Relaxed structures from a DFT study of HCl adsorbed on hydroxylated monoclinic HfO2(-111), with 2.3 terminal OH, 2.3 bridging OH and 2.3 H2O per nm²

They can include metastable forms and reference structures, such as a clean host or a free molecule. Learned potentials proposed many of the starting structures, and made any amorphous part.

A slab (ClH25Hf36O84), relaxed in r2SCAN+rVV10 with the first 54 atoms held:
146
Lattice="11.8704 0 0 -4.9449 11.0328 0 0 0 28" pbc="T T F"
H 5.781 0.335 5.001
H 0.175 4.016 5.002
H 6.436 7.677 5
H 2.74 1.61 5.149
H 3.403 8.965 5.148
O 3.085 2.509 5.249
H 2.27 3.106 5.204
H 9.008 5.277 5.155
O -2.521 6.178 5.25
H 8.532 6.772 5.204
O 3.746 9.864 5.249
H 2.93 10.46 5.204
O 6.57 0.337 5.549
O 0.965 4.016 5.55
O 7.226 7.679 5.548
H 7.351 2.435 5.778
H 1.745 6.111 5.779
H -3.86 9.795 5.774
O 7.866 3.129 6.224
O 2.26 6.805 6.224
O -3.345 10.486 6.223
O 10.631 0.476 6.784
O 5.026 4.154 6.785
O -0.58 7.831 6.784
O 4.208 0.469 6.934
O -1.397 4.146 6.936
O 4.867 7.824 6.936
Hf 9.511 2.274 7.338
Hf 3.906 5.952 7.338
Hf -1.699 9.63 7.337
Hf 3.778 2.548 7.42
Hf -1.828 6.225 7.42
Hf 4.438 9.903 7.42
O 8.237 0.675 7.487
O 2.632 4.353 7.487
O -2.974 8.031 7.483
Hf 6.253 0.118 7.598
O 1.75 1.951 7.561
Hf 0.649 3.796 7.598
O 8.016 5.628 7.565
Hf 6.913 7.473 7.598
O 2.41 9.307 7.561
Hf 0.501 0.396 7.899
Hf 6.766 4.074 7.9
Hf 1.161 7.751 7.899
O 5.815 2.093 8.199
O 0.21 5.771 8.199
O 6.476 9.449 8.198
O -0.583 2.231 8.48
O 5.682 5.909 8.48
O 0.077 9.586 8.479
O 8.479 3.11 8.806
O 2.873 6.789 8.806
O -2.731 10.466 8.805
O 3.745 2.862 9.465
O -1.859 6.549 9.457
O 4.405 10.216 9.454
O 6.623 0.183 9.84
O 1.02 3.844 9.841
O 7.284 7.516 9.838
O 0.203 0.295 10.023
O 6.472 3.972 10.025
O 0.86 7.649 10.024
Hf 5.456 1.998 10.351
Hf -0.141 5.676 10.361
Hf 6.129 9.346 10.357
O -1.404 4.089 10.543
O 4.197 0.417 10.563
Hf -0.265 2.299 10.618
Hf 5.997 5.979 10.63
O 4.863 7.769 10.577
Hf 0.396 9.655 10.618
O 9.648 1.691 10.847
Hf 8.521 3.509 10.802
O 4.046 5.36 10.836
Hf 2.902 7.17 10.808
Hf -2.703 10.847 10.812
O -1.547 9.036 10.861
Hf 8.4 0.095 11.029
Hf -2.814 7.451 11.045
Hf 2.781 3.785 11.053
O 1.762 1.815 11.39
O 8.027 5.494 11.396
O 2.433 9.173 11.375
O 7.233 1.957 11.601
O 1.633 5.619 11.571
O -3.974 9.291 11.564
O 5.159 10.252 11.933
O 4.517 2.892 11.959
O -1.138 6.508 11.953
O -0.23 2.744 12.627
O 6.037 6.373 12.642
O 0.464 10.129 12.609
O 8.861 3.587 12.926
O 3.261 7.26 12.927
O -2.363 10.924 12.931
O 8.046 0.018 13.182
O 2.426 3.692 13.197
O -3.166 7.374 13.207
Hf 1.485 1.725 13.522
Hf 7.762 5.406 13.529
Hf 2.148 9.063 13.505
O 0.841 7.535 13.567
O 0.217 0.156 13.736
Hf 7.619 2.004 13.717
Hf 2.022 5.705 13.8
Hf -3.612 9.351 13.793
O 6.526 3.829 13.896
Hf 4.477 3.24 13.973
Hf -1.11 6.938 13.987
O 6.278 8.784 13.956
Hf 5.134 10.596 13.966
O 5.679 1.435 14.068
Hf -1.236 3.536 14.133
O 0.079 5.125 14.121
Hf 4.983 7.198 14.126
Hf -0.601 10.88 14.088
O 4.082 5.27 14.375
O -1.562 9.016 14.439
O 9.577 1.671 14.488
O 3.243 1.63 14.61
O -2.371 5.316 14.642
O 3.888 9.024 14.621
O 0.335 2.53 15.186
O 6.639 6.315 15.222
O 1.006 9.909 15.19
O 2.064 6.521 15.691
H 7.153 6.986 15.699
O -3.891 9.254 15.849
H 1.553 10.45 15.771
H 0.918 2.975 15.854
O 7.358 1.898 15.998
H 0.662 6.873 16.031
H 11.172 0.628 16.138
O -0.334 7.184 16.06
O 5.868 10.759 16.106
O 5.09 3.41 16.226
H 5.41 4.328 16.226
H -0.261 8.143 16.163
H 6.678 10.159 16.18
H 6.548 2.368 16.302
H 2.383 5.876 16.349
H -3.111 9.274 16.408
H 8.098 2.091 16.582
H 4.18 3.453 16.694
Cl 2.354 3.763 17.122

A slab (ClH25Hf36O84), relaxed in r2SCAN+rVV10 with the first 54 atoms held:
146
Lattice="11.8704 0 0 -4.9449 11.0328 0 0 0 28" pbc="T T F"
H 5.781 0.335 5.001
H 0.175 4.016 5.002
H 6.436 7.677 5
H 2.74 1.61 5.149
H 3.403 8.965 5.148
O 3.085 2.509 5.249
H 2.27 3.106 5.204
H 9.008 5.277 5.155
O -2.521 6.178 5.25
H 8.532 6.772 5.204
O 3.746 9.864 5.249
H 2.93 10.46 5.204
O 6.57 0.337 5.549
O 0.965 4.016 5.55
O 7.226 7.679 5.548
H 7.351 2.435 5.778
H 1.745 6.111 5.779
H -3.86 9.795 5.774
O 7.866 3.129 6.224
O 2.26 6.805 6.224
O -3.345 10.486 6.223
O 10.631 0.476 6.784
O 5.026 4.154 6.785
O -0.58 7.831 6.784
O 4.208 0.469 6.934
O -1.397 4.146 6.936
O 4.867 7.824 6.936
Hf 9.511 2.274 7.338
Hf 3.906 5.952 7.338
Hf -1.699 9.63 7.337
Hf 3.778 2.548 7.42
Hf -1.828 6.225 7.42
Hf 4.438 9.903 7.42
O 8.237 0.675 7.487
O 2.632 4.353 7.487
O -2.974 8.031 7.483
Hf 6.253 0.118 7.598
O 1.75 1.951 7.561
Hf 0.649 3.796 7.598
O 8.016 5.628 7.565
Hf 6.913 7.473 7.598
O 2.41 9.307 7.561
Hf 0.501 0.396 7.899
Hf 6.766 4.074 7.9
Hf 1.161 7.751 7.899
O 5.815 2.093 8.199
O 0.21 5.771 8.199
O 6.476 9.449 8.198
O -0.583 2.231 8.48
O 5.682 5.909 8.48
O 0.077 9.586 8.479
O 8.479 3.11 8.806
O 2.873 6.789 8.806
O -2.731 10.466 8.805
O 3.739 2.848 9.46
O -1.866 6.523 9.459
O 4.398 10.204 9.459
O 6.619 0.161 9.839
O 1.013 3.84 9.841
O 7.279 7.516 9.837
O 0.204 0.294 10.022
O 6.47 3.969 10.022
O 0.865 7.647 10.021
Hf 5.462 1.994 10.36
Hf -0.142 5.671 10.36
Hf 6.122 9.35 10.358
O 4.207 0.413 10.605
Hf -0.267 2.296 10.633
O -1.399 4.091 10.608
Hf 6 5.969 10.615
O 4.865 7.769 10.603
Hf 0.396 9.647 10.617
O 9.646 1.682 10.818
Hf 8.512 3.483 10.813
O 4.041 5.36 10.813
Hf 2.904 7.161 10.81
O -1.564 9.039 10.81
Hf -2.702 10.842 10.807
Hf 8.392 0.1 11.039
Hf 2.788 3.779 11.04
Hf -2.817 7.458 11.034
O 1.77 1.807 11.394
O 8.036 5.48 11.394
O 2.432 9.158 11.396
O 7.235 1.938 11.574
O 1.626 5.614 11.577
O -3.979 9.296 11.567
O 4.514 2.923 11.941
O -1.087 6.606 11.939
O 5.172 10.279 11.939
O 6.015 6.323 12.626
O 0.414 9.993 12.631
O -0.252 2.646 12.652
O 3.228 7.219 12.943
O -2.372 10.894 12.937
O 8.845 3.543 12.957
O 2.436 3.675 13.19
O -3.175 7.363 13.173
O 3.087 11.025 13.188
Hf 1.485 1.697 13.518
Hf 7.741 5.381 13.516
Hf 2.143 9.052 13.525
Hf 7.603 1.964 13.802
Hf 1.989 5.64 13.807
Hf -3.615 9.32 13.796
O 0.241 0.134 13.865
O 5.616 1.41 13.91
O 6.503 3.817 13.855
O 0 5.085 13.927
O 0.9 7.492 13.87
O 6.27 8.764 13.901
Hf 4.475 3.222 13.974
Hf -1.136 6.909 13.967
Hf 5.13 10.575 13.969
Hf -1.277 3.504 14.146
Hf 4.993 7.177 14.096
Hf -0.609 10.856 14.096
O 9.647 1.597 14.466
O 4.034 5.298 14.482
O -1.573 8.977 14.482
O 3.23 1.62 14.632
O 9.475 5.34 14.613
O 3.883 8.979 14.641
O 0.439 2.623 15.197
O 6.651 6.334 15.196
O 1.046 10.005 15.2
H 0.948 3.341 15.613
H 7.168 7.043 15.62
H 1.564 10.701 15.64
O -3.942 9.031 15.843
O 7.281 1.738 15.85
O 1.669 5.369 15.856
H 11.221 0.453 16.153
H 5.979 2.655 16.194
O 5.164 3.252 16.156
H 0.349 6.314 16.204
O -0.45 6.925 16.16
H 6.633 9.973 16.196
O 5.854 10.614 16.157
H 5.511 4.151 16.252
H -0.085 7.817 16.252
H 8.075 1.773 16.392
H 2.469 5.374 16.39
H -3.146 9.024 16.382
Cl 10.11 3.788 17.039
H -1.009 2.81 17.402

A slab (ClH25Hf36O84), relaxed in r2SCAN+rVV10 with the first 54 atoms held:
146
Lattice="11.8704 0 0 -4.9449 11.0328 0 0 0 28" pbc="T T F"
H 5.781 0.335 5.001
H 0.175 4.016 5.002
H 6.436 7.677 5
H 2.74 1.61 5.149
H 3.403 8.965 5.148
O 3.085 2.509 5.249
H 2.27 3.106 5.204
H 9.008 5.277 5.155
O -2.521 6.178 5.25
H 8.532 6.772 5.204
O 3.746 9.864 5.249
H 2.93 10.46 5.204
O 6.57 0.337 5.549
O 0.965 4.016 5.55
O 7.226 7.679 5.548
H 7.351 2.435 5.778
H 1.745 6.111 5.779
H -3.86 9.795 5.774
O 7.866 3.129 6.224
O 2.26 6.805 6.224
O -3.345 10.486 6.223
O 10.631 0.476 6.784
O 5.026 4.154 6.785
O -0.58 7.831 6.784
O 4.208 0.469 6.934
O -1.397 4.146 6.936
O 4.867 7.824 6.936
Hf 9.511 2.274 7.338
Hf 3.906 5.952 7.338
Hf -1.699 9.63 7.337
Hf 3.778 2.548 7.42
Hf -1.828 6.225 7.42
Hf 4.438 9.903 7.42
O 8.237 0.675 7.487
O 2.632 4.353 7.487
O -2.974 8.031 7.483
Hf 6.253 0.118 7.598
O 1.75 1.951 7.561
Hf 0.649 3.796 7.598
O 8.016 5.628 7.565
Hf 6.913 7.473 7.598
O 2.41 9.307 7.561
Hf 0.501 0.396 7.899
Hf 6.766 4.074 7.9
Hf 1.161 7.751 7.899
O 5.815 2.093 8.199
O 0.21 5.771 8.199
O 6.476 9.449 8.198
O -0.583 2.231 8.48
O 5.682 5.909 8.48
O 0.077 9.586 8.479
O 8.479 3.11 8.806
O 2.873 6.789 8.806
O -2.731 10.466 8.805
O 3.743 2.86 9.458
O -1.863 6.538 9.458
O 4.405 10.217 9.459
O 6.623 0.161 9.84
O 1.018 3.846 9.836
O 7.281 7.52 9.838
O 0.204 0.294 10.024
O 6.47 3.973 10.023
O 0.865 7.65 10.023
Hf 5.464 1.994 10.36
Hf -0.141 5.672 10.351
Hf 6.122 9.35 10.361
O 4.203 0.414 10.583
Hf -0.262 2.296 10.618
O -1.404 4.092 10.576
Hf 6 5.975 10.62
O 4.863 7.765 10.57
Hf 0.394 9.653 10.624
O 9.658 1.679 10.845
Hf 8.51 3.488 10.808
O 4.048 5.364 10.837
Hf 2.907 7.169 10.809
O -1.561 9.04 10.83
Hf -2.701 10.845 10.808
Hf 8.396 0.097 11.043
Hf 2.789 3.78 11.04
Hf -2.824 7.463 11.04
O 1.777 1.812 11.388
O 8.033 5.489 11.39
O 2.428 9.164 11.394
O 7.237 1.938 11.569
O 1.629 5.623 11.577
O -3.976 9.297 11.57
O 4.503 2.906 11.94
O -1.103 6.581 11.935
O 5.145 10.211 11.953
O -0.215 2.72 12.616
O 6.043 6.393 12.636
O 0.429 10.042 12.635
O 8.849 3.567 12.935
O 3.256 7.24 12.94
O -2.349 10.917 12.938
O 8.044 0.011 13.199
O 2.439 3.693 13.194
O -3.177 7.37 13.197
Hf 1.488 1.71 13.513
Hf 7.759 5.388 13.515
Hf 2.157 9.072 13.518
O 0.2 0.169 13.663
Hf 7.601 1.984 13.796
O 6.497 3.825 13.78
Hf 2.011 5.668 13.791
O 0.904 7.511 13.812
Hf -3.585 9.37 13.803
O 5.62 1.419 13.946
Hf -1.12 6.912 13.942
Hf 4.476 3.235 13.972
O 0.033 5.104 13.957
Hf 5.149 10.601 13.986
Hf -1.262 3.522 14.087
Hf 5.014 7.197 14.123
O 6.331 8.784 14.083
Hf -0.609 10.867 14.118
O -1.536 8.939 14.43
O 9.647 1.646 14.45
O 4.029 5.32 14.478
O 3.229 1.647 14.626
O -2.374 5.32 14.637
O 3.893 8.986 14.638
O 0.363 2.606 15.196
O 6.625 6.221 15.21
O 1.043 9.983 15.212
H 0.895 3.235 15.705
H 1.563 10.659 15.678
O -3.641 9.952 15.782
O 7.309 1.823 15.852
O 1.674 5.599 15.876
H 7.181 6.678 15.856
O 5.193 3.332 16.128
H 6.828 10.413 16.122
O 5.875 10.805 16.105
H 10.964 0.726 16.19
H 6.006 2.735 16.188
H 5.542 4.234 16.185
H 0.499 6.37 16.173
O -0.375 6.983 16.154
H -0.049 7.897 16.192
H 8.097 1.833 16.401
H -3.137 9.451 16.431
H 2.438 5.642 16.458
H -1.757 6.951 17.008
Cl -2.948 7.141 17.595

A slab (ClH25Hf36O84), relaxed in r2SCAN+rVV10 with the first 54 atoms held:
146
Lattice="11.8704 0 0 -4.9449 11.0328 0 0 0 28" pbc="T T F"
H 5.781 0.335 5.001
H 0.175 4.016 5.002
H 6.436 7.677 5
H 2.74 1.61 5.149
H 3.403 8.965 5.148
O 3.085 2.509 5.249
H 2.27 3.106 5.204
H 9.008 5.277 5.155
O -2.521 6.178 5.25
H 8.532 6.772 5.204
O 3.746 9.864 5.249
H 2.93 10.46 5.204
O 6.57 0.337 5.549
O 0.965 4.016 5.55
O 7.226 7.679 5.548
H 7.351 2.435 5.778
H 1.745 6.111 5.779
H -3.86 9.795 5.774
O 7.866 3.129 6.224
O 2.26 6.805 6.224
O -3.345 10.486 6.223
O 10.631 0.476 6.784
O 5.026 4.154 6.785
O -0.58 7.831 6.784
O 4.208 0.469 6.934
O -1.397 4.146 6.936
O 4.867 7.824 6.936
Hf 9.511 2.274 7.338
Hf 3.906 5.952 7.338
Hf -1.699 9.63 7.337
Hf 3.778 2.548 7.42
Hf -1.828 6.225 7.42
Hf 4.438 9.903 7.42
O 8.237 0.675 7.487
O 2.632 4.353 7.487
O -2.974 8.031 7.483
Hf 6.253 0.118 7.598
O 1.75 1.951 7.561
Hf 0.649 3.796 7.598
O 8.016 5.628 7.565
Hf 6.913 7.473 7.598
O 2.41 9.307 7.561
Hf 0.501 0.396 7.899
Hf 6.766 4.074 7.9
Hf 1.161 7.751 7.899
O 5.815 2.093 8.199
O 0.21 5.771 8.199
O 6.476 9.449 8.198
O -0.583 2.231 8.48
O 5.682 5.909 8.48
O 0.077 9.586 8.479
O 8.479 3.11 8.806
O 2.873 6.789 8.806
O -2.731 10.466 8.805
O 3.738 2.852 9.457
O -1.866 6.535 9.456
O 4.4 10.194 9.453
O 6.623 0.151 9.833
O 1.017 3.843 9.839
O 7.27 7.516 9.846
O 0.207 0.297 10.019
O 6.466 3.977 10.025
O 0.867 7.644 10.023
Hf 5.47 1.987 10.342
Hf -0.148 5.675 10.355
Hf 6.126 9.349 10.357
O 4.209 0.41 10.586
Hf -0.267 2.297 10.613
O -1.404 4.093 10.578
O 4.865 7.766 10.629
Hf 0.398 9.64 10.613
Hf 5.993 5.981 10.67
O 9.65 1.688 10.818
Hf 8.504 3.498 10.8
O 4.039 5.353 10.829
Hf 2.913 7.151 10.825
O -1.559 9.037 10.817
Hf -2.698 10.841 10.805
Hf 8.399 0.104 11.022
Hf 2.783 3.776 11.037
Hf -2.822 7.461 11.036
O 1.778 1.81 11.394
O 8.024 5.496 11.392
O 2.446 9.139 11.403
O 7.232 1.947 11.552
O 1.623 5.619 11.579
O -3.976 9.298 11.562
O 4.512 2.896 11.926
O -1.11 6.576 11.936
O 5.178 10.279 11.922
O -0.223 2.7 12.619
O 0.423 10.008 12.615
O 5.979 6.304 12.709
O 8.844 3.548 12.918
O -2.359 10.895 12.93
O 3.267 7.178 13.039
O 8.04 0.029 13.141
O 2.472 3.697 13.199
O -3.171 7.375 13.184
Hf 1.489 1.71 13.507
Hf 7.733 5.379 13.512
Hf 2.148 9.06 13.512
O 0.232 0.174 13.743
Hf 7.614 1.964 13.777
Hf 1.938 5.663 13.806
O 0.87 7.508 13.775
Hf -3.595 9.35 13.806
O 5.626 1.368 13.881
Hf 4.515 3.108 13.938
O 6.512 3.774 13.855
O 0.011 5.101 13.937
Hf 5.138 10.647 13.945
Hf -1.154 6.916 13.967
O 6.296 8.818 13.97
Hf -1.281 3.518 14.085
Hf -0.608 10.818 14.095
Hf 5.033 7.313 14.271
O 9.638 1.658 14.46
O -1.556 8.964 14.461
O 3.233 1.59 14.627
O 4.06 5.178 14.58
O 9.49 5.297 14.621
O 3.893 9.102 14.561
O 6.754 6.293 15.135
O 0.371 2.621 15.19
O 1.057 9.986 15.184
H 4.078 5.271 15.549
H 1.579 10.686 15.621
H 0.89 3.243 15.72
O 7.277 1.601 15.815
O -3.827 9.467 15.846
O 1.701 5.626 15.861
H 7.141 6.656 15.936
H 0.382 6.399 16.148
O -0.474 6.962 16.121
O 5.83 10.767 16.104
H 11.08 0.65 16.178
H 5.98 2.474 16.181
O 5.182 3.101 16.164
H 6.675 10.216 16.188
H -0.173 7.871 16.259
H 8.053 1.584 16.382
H 5.563 3.953 16.418
H 2.386 5.981 16.447
H -3.065 9.394 16.423
Cl 4.415 7.102 16.756

A slab (ClH25Hf36O84), relaxed in r2SCAN+rVV10 with the first 54 atoms held:
146
Lattice="11.8704 0 0 -4.9449 11.0328 0 0 0 28" pbc="T T F"
H 5.781 0.335 5.001
H 0.175 4.016 5.002
H 6.436 7.677 5
H 2.74 1.61 5.149
H 3.403 8.965 5.148
O 3.085 2.509 5.249
H 2.27 3.106 5.204
H 9.008 5.277 5.155
O -2.521 6.178 5.25
H 8.532 6.772 5.204
O 3.746 9.864 5.249
H 2.93 10.46 5.204
O 6.57 0.337 5.549
O 0.965 4.016 5.55
O 7.226 7.679 5.548
H 7.351 2.435 5.778
H 1.745 6.111 5.779
H -3.86 9.795 5.774
O 7.866 3.129 6.224
O 2.26 6.805 6.224
O -3.345 10.486 6.223
O 10.631 0.476 6.784
O 5.026 4.154 6.785
O -0.58 7.831 6.784
O 4.208 0.469 6.934
O -1.397 4.146 6.936
O 4.867 7.824 6.936
Hf 9.511 2.274 7.338
Hf 3.906 5.952 7.338
Hf -1.699 9.63 7.337
Hf 3.778 2.548 7.42
Hf -1.828 6.225 7.42
Hf 4.438 9.903 7.42
O 8.237 0.675 7.487
O 2.632 4.353 7.487
O -2.974 8.031 7.483
Hf 6.253 0.118 7.598
O 1.75 1.951 7.561
Hf 0.649 3.796 7.598
O 8.016 5.628 7.565
Hf 6.913 7.473 7.598
O 2.41 9.307 7.561
Hf 0.501 0.396 7.899
Hf 6.766 4.074 7.9
Hf 1.161 7.751 7.899
O 5.815 2.093 8.199
O 0.21 5.771 8.199
O 6.476 9.449 8.198
O -0.583 2.231 8.48
O 5.682 5.909 8.48
O 0.077 9.586 8.479
O 8.479 3.11 8.806
O 2.873 6.789 8.806
O -2.731 10.466 8.805
O 3.746 2.854 9.458
O -1.873 6.511 9.455
O 4.399 10.211 9.456
O 6.624 0.173 9.847
O 1.011 3.837 9.841
O 7.274 7.513 9.831
O 0.201 0.293 10.025
O 6.469 3.969 10.018
O 0.861 7.644 10.019
Hf 5.464 2 10.362
Hf -0.14 5.668 10.356
Hf 6.12 9.348 10.353
O 4.208 0.412 10.584
O -1.393 4.087 10.62
Hf 5.99 5.968 10.604
O 4.859 7.766 10.599
Hf 0.397 9.65 10.612
Hf -0.262 2.295 10.654
O 9.651 1.691 10.842
Hf 8.524 3.493 10.817
O 4.036 5.356 10.814
Hf 2.897 7.156 10.81
O -1.558 9.032 10.807
Hf -2.698 10.838 10.801
Hf 8.394 0.105 11.04
Hf 2.784 3.774 11.04
Hf -2.818 7.457 11.023
O 1.784 1.804 11.371
O 8.014 5.482 11.39
O 2.434 9.154 11.38
O 7.256 1.97 11.582
O 1.614 5.608 11.576
O -3.976 9.287 11.556
O 4.502 2.901 11.943
O -1.095 6.595 11.931
O 5.161 10.263 11.926
O 5.995 6.321 12.626
O 0.42 10.02 12.618
O -0.226 2.62 12.683
O 3.208 7.208 12.943
O -2.351 10.886 12.922
O 8.891 3.657 13.051
O 2.428 3.676 13.187
O -3.162 7.348 13.157
O 3.062 11.015 13.174
Hf 1.511 1.668 13.497
Hf 7.671 5.409 13.497
Hf 2.15 9.064 13.502
O 0.25 0.096 13.813
Hf 7.624 1.982 13.799
O 6.48 3.833 13.779
Hf 1.963 5.632 13.813
O 0.874 7.509 13.777
Hf -3.622 9.315 13.788
O 5.646 1.415 13.942
Hf -1.098 6.991 13.944
O 6.27 8.733 13.889
Hf 4.471 3.228 13.979
O -0.072 5.104 13.996
Hf 5.137 10.561 13.953
Hf 4.959 7.181 14.105
Hf -0.591 10.875 14.093
O 9.656 1.537 14.343
Hf -1.231 3.427 14.256
O 4.017 5.288 14.466
O -1.567 8.993 14.468
O 3.249 1.61 14.623
O 3.874 8.967 14.628
O 9.365 5.524 14.821
O 0.513 2.522 15.144
O 6.61 6.333 15.202
O 1.038 9.968 15.193
H 7.125 7.049 15.619
H 1.57 10.607 15.691
O 7.357 1.935 15.838
H 9.411 5.317 15.774
O -3.942 9.036 15.831
H 0.904 2.986 15.891
O 1.709 5.668 15.857
O 5.184 3.273 16.124
O -0.471 7 16.133
O 5.79 10.57 16.134
H 6.052 2.729 16.152
H 0.375 6.439 16.199
H 6.62 10.008 16.192
H 10.998 0.444 16.348
H 5.458 4.188 16.276
H -0.179 7.91 16.279
H 8.136 2.136 16.377
H 2.483 5.638 16.423
H -3.155 9.037 16.383
Cl 10.084 3.518 16.769

A slab (ClH25Hf36O84), relaxed in r2SCAN+rVV10 with the first 54 atoms held:
146
Lattice="11.8704 0 0 -4.9449 11.0328 0 0 0 28" pbc="T T F"
H 5.781 0.335 5.001
H 0.175 4.016 5.002
H 6.436 7.677 5
H 2.74 1.61 5.149
H 3.403 8.965 5.148
O 3.085 2.509 5.249
H 2.27 3.106 5.204
H 9.008 5.277 5.155
O -2.521 6.178 5.25
H 8.532 6.772 5.204
O 3.746 9.864 5.249
H 2.93 10.46 5.204
O 6.57 0.337 5.549
O 0.965 4.016 5.55
O 7.226 7.679 5.548
H 7.351 2.435 5.778
H 1.745 6.111 5.779
H -3.86 9.795 5.774
O 7.866 3.129 6.224
O 2.26 6.805 6.224
O -3.345 10.486 6.223
O 10.631 0.476 6.784
O 5.026 4.154 6.785
O -0.58 7.831 6.784
O 4.208 0.469 6.934
O -1.397 4.146 6.936
O 4.867 7.824 6.936
Hf 9.511 2.274 7.338
Hf 3.906 5.952 7.338
Hf -1.699 9.63 7.337
Hf 3.778 2.548 7.42
Hf -1.828 6.225 7.42
Hf 4.438 9.903 7.42
O 8.237 0.675 7.487
O 2.632 4.353 7.487
O -2.974 8.031 7.483
Hf 6.253 0.118 7.598
O 1.75 1.951 7.561
Hf 0.649 3.796 7.598
O 8.016 5.628 7.565
Hf 6.913 7.473 7.598
O 2.41 9.307 7.561
Hf 0.501 0.396 7.899
Hf 6.766 4.074 7.9
Hf 1.161 7.751 7.899
O 5.815 2.093 8.199
O 0.21 5.771 8.199
O 6.476 9.449 8.198
O -0.583 2.231 8.48
O 5.682 5.909 8.48
O 0.077 9.586 8.479
O 8.479 3.11 8.806
O 2.873 6.789 8.806
O -2.731 10.466 8.805
O 3.738 2.847 9.454
O -1.869 6.525 9.457
O 4.406 10.207 9.464
O 6.618 0.16 9.843
O 1.011 3.838 9.834
O 7.284 7.534 9.846
O 0.208 0.286 10.025
O 6.465 3.968 10.019
O 0.861 7.651 10.024
Hf 5.464 1.994 10.358
Hf -0.142 5.67 10.355
Hf 6.119 9.353 10.358
O 4.204 0.413 10.597
Hf -0.267 2.291 10.615
O -1.401 4.088 10.602
Hf 5.999 5.973 10.616
O 4.865 7.771 10.586
Hf 0.392 9.651 10.647
O 9.647 1.676 10.816
Hf 8.506 3.48 10.808
O 4.047 5.362 10.821
Hf 2.902 7.168 10.807
O -1.573 9.04 10.825
Hf -2.688 10.85 10.81
Hf 8.388 0.099 11.044
Hf 2.787 3.782 11.029
Hf -2.814 7.446 11.037
O 1.768 1.807 11.389
O 8.029 5.477 11.383
O 2.438 9.164 11.384
O 7.229 1.933 11.57
O 1.627 5.621 11.557
O -3.974 9.305 11.617
O 4.503 2.91 11.933
O -1.104 6.589 11.931
O 5.184 10.26 11.957
O -0.252 2.633 12.628
O 6.03 6.367 12.625
O 0.416 10.004 12.657
O 8.831 3.542 12.935
O 3.241 7.223 12.933
O -2.364 10.936 12.965
O 8.043 0.004 13.188
O 2.424 3.695 13.162
O -3.203 7.333 13.181
Hf 1.475 1.717 13.518
Hf 7.746 5.371 13.514
Hf 2.138 9.053 13.512
Hf -3.595 9.325 13.748
Hf 7.589 1.969 13.806
O 6.484 3.818 13.788
Hf 1.984 5.651 13.789
O 0.895 7.479 13.827
O 0.255 0.131 13.918
O 0.004 5.078 13.893
O 5.603 1.415 13.965
Hf 4.467 3.253 13.96
Hf -1.14 6.897 13.963
O 6.316 8.775 14.029
Hf 5.134 10.583 13.981
Hf -1.279 3.505 14.091
Hf 4.997 7.18 14.103
Hf -0.619 10.874 14.193
O -1.583 8.929 14.36
O 9.643 1.622 14.455
O 4.029 5.314 14.47
O 3.197 1.712 14.63
O 9.478 5.294 14.631
O 3.9 8.98 14.622
O 0.372 2.661 15.206
O 6.619 6.249 15.204
O 1.098 9.931 15.167
H 0.884 3.376 15.626
H 7.152 6.856 15.74
O 1.664 5.383 15.837
H 1.567 10.532 15.76
O 7.318 1.897 15.86
O 5.162 3.317 16.136
O -0.455 6.913 16.135
H 10.948 0.662 16.227
H 6 2.748 16.189
H 5.479 4.229 16.222
H 0.361 6.324 16.182
O 5.623 10.803 16.214
H -0.13 7.812 16.284
H 8.107 1.887 16.407
H 2.455 5.386 16.383
Cl -3.735 9.066 16.402
O -1.234 10.881 16.394
H 3.284 0.713 16.488
H 6.365 10.202 16.453
H -1.927 10.207 16.577
